Relaxed point defects in ScY3O6 (Ia-3)

Each is one defect in a periodic cell, named by the atoms that it adds and removes. Nearby atoms may have rearranged, and its site needn't be the most stable one. Unless it was free, the lattice is the bulk crystal's, which may come from another functional.

One interstitial Sc atom (O48Sc9Y24, charge +3), relaxed in r2SCAN:
81
Lattice="0 0 -10.4211 0 10.4211 0 10.4211 0 0" pbc="T T T"
Y 5.242 2.604 -10.07
Y 10.405 7.844 -10.069
O 3.412 1.285 -9.179
O 9.561 1.475 -9.237
O 6.887 3.916 -9.23
O 1.627 6.506 -9.237
O 6.397 6.834 -9.15
O 4.026 8.754 -9.169
O 8.701 9.102 -9.18
Sc 1.321 1.319 -9.105
O 1.243 3.408 -9.136
O 1.193 9.55 -8.941
O 6.511 1.184 -8.796
O 3.977 4.06 -8.772
O 9.158 6.393 -8.781
Y 0.353 5.238 -7.817
Y 5.615 5.234 -7.822
Sc 2.672 7.757 -7.782
Sc 7.76 7.766 -7.802
Y 4.846 10.393 -7.825
Sc 7.758 2.64 -7.75
Y 9.856 10.225 -7.679
Sc 2.879 2.873 -7.546
O 1.289 1.241 -7.014
O 9.15 4.001 -6.874
O 3.924 6.403 -6.881
O 6.457 9.232 -6.844
O 6.405 3.539 -6.499
O 1.193 6.882 -6.505
O 8.76 1.252 -6.399
O 4.064 1.646 -6.446
O 1.651 3.973 -6.362
O 6.818 6.471 -6.389
O 9.135 8.655 -6.411
O 3.55 9.147 -6.421
Y 10.396 2.597 -5.579
Y 5.214 7.815 -5.556
Y 2.609 0.349 -5.182
Y 7.818 4.864 -5.209
Y 2.602 5.611 -5.187
Y 7.777 10.03 -5.16
Y 5.235 2.599 -4.807
Y 10.419 7.814 -4.819
O 6.836 1.27 -4.027
O 9.235 3.576 -3.966
O 3.543 3.92 -4.017
O 8.77 6.496 -4.023
O 1.643 9.154 -4.029
O 1.188 1.625 -3.916
O 4.034 6.813 -3.949
O 6.402 8.767 -3.925
O 6.473 4.031 -3.606
O 1.274 6.393 -3.588
O 3.919 1.189 -3.536
O 9.157 9.239 -3.542
Sc 7.767 2.619 -2.667
Sc 2.641 2.665 -2.659
Sc 2.622 7.754 -2.656
Y 4.865 5.21 -2.603
Y 10.033 5.263 -2.647
Sc 7.821 7.818 -2.602
Y 0.354 10.4 -2.579
Y 5.606 10.415 -2.605
O 4.012 9.131 -1.766
O 9.107 1.24 -1.726
O 1.253 4.024 -1.667
O 6.499 6.397 -1.654
O 6.397 1.64 -1.266
O 4.003 3.546 -1.271
O 8.657 4.009 -1.291
O 9.243 6.88 -1.266
O 1.244 8.699 -1.319
O 3.579 6.454 -1.187
O 6.884 9.154 -1.181
O 1.49 1.193 -0.877
Y 10.229 2.742 -0.572
Y 5.264 7.774 -0.392
Y 2.746 9.852 -0.195
Y 7.849 0.351 -0.02
Y 2.597 4.842 -0.028
Y 7.819 5.602 -0.005

O in place of one Sc atom (O49Sc7Y24, charge -5), loosely relaxed in r2SCAN:
80
Lattice="0 0 -10.4211 0 10.4211 0 10.4211 0 0" pbc="T T T"
Y 7.847 0.348 -10.395
Y 2.473 4.8 -10.418
Y 2.623 10.01 -10.374
Y 8.029 5.573 -10.345
Y 5.236 2.658 -10.058
Y 0.081 7.604 -10.024
O 3.937 1.045 -9.541
O 7.032 3.944 -9.174
O 4.225 4.397 -9.174
O 8.789 9.107 -9.226
O 9.269 1.616 -9.139
O 1.24 3.482 -9.128
O 1.832 6.455 -9.052
O 6.501 6.863 -9.132
O 4.029 8.652 -9.105
O 1.286 9.174 -8.756
O 6.569 1.187 -8.745
O 9.177 6.451 -8.503
Sc 7.843 2.581 -7.795
Y 0.443 5.055 -7.838
Y 5.637 5.216 -7.83
Sc 7.864 7.816 -7.785
Y 4.88 10.408 -7.847
Y 10.072 10.378 -7.799
Sc 2.623 7.769 -7.741
O 9.134 3.949 -6.85
O 3.977 6.311 -6.76
O 6.484 9.198 -6.838
O 1.095 0.849 -6.521
O 6.397 3.567 -6.465
O 8.702 1.236 -6.397
O 1.218 6.905 -6.405
O 9.221 8.777 -6.432
O 3.597 9.059 -6.363
O 4.287 1.329 -6.307
O 6.885 6.484 -6.328
O 1.353 4.085 -6.068
Y 5.214 7.775 -5.551
Y 0.028 2.518 -5.518
Y 2.656 0.299 -5.195
Y 7.867 4.809 -5.195
Y 7.779 10.051 -5.206
Y 2.574 5.552 -5.149
Y 5.217 2.563 -4.843
Y -0.001 7.817 -4.802
O 6.84 1.239 -3.989
O 3.608 3.902 -4.042
O 8.78 6.468 -3.972
O 1.665 9.105 -3.954
O 1.207 1.554 -3.852
O 9.232 3.523 -3.906
O 4.046 6.83 -3.883
O 6.335 8.811 -3.917
O 6.495 4.019 -3.582
O 9.126 9.264 -3.574
O 3.955 1.147 -3.491
O 1.258 6.411 -3.483
Sc 2.606 2.515 -2.574
Sc 7.829 2.584 -2.612
Y 4.837 5.143 -2.572
Sc 2.613 7.784 -2.562
Sc 7.746 7.808 -2.578
Y 5.558 0.005 -2.526
Y 0.368 10.391 -2.532
Y 10.072 5.247 -2.427
O 1.289 3.852 -1.863
O 9.157 1.176 -1.613
O 6.473 6.345 -1.616
O 3.939 9.164 -1.612
O 6.431 1.635 -1.253
O 4.004 3.488 -1.331
O 8.564 3.884 -1.271
O 9.068 7.168 -1.281
O 3.525 6.438 -1.202
O 1.206 8.699 -1.234
O 1.606 1.217 -1.105
O 6.78 9.137 -1.127
Y 10.414 2.751 -0.302
Y 5.196 7.712 -0.321
O 10.405 5.345 -0.175
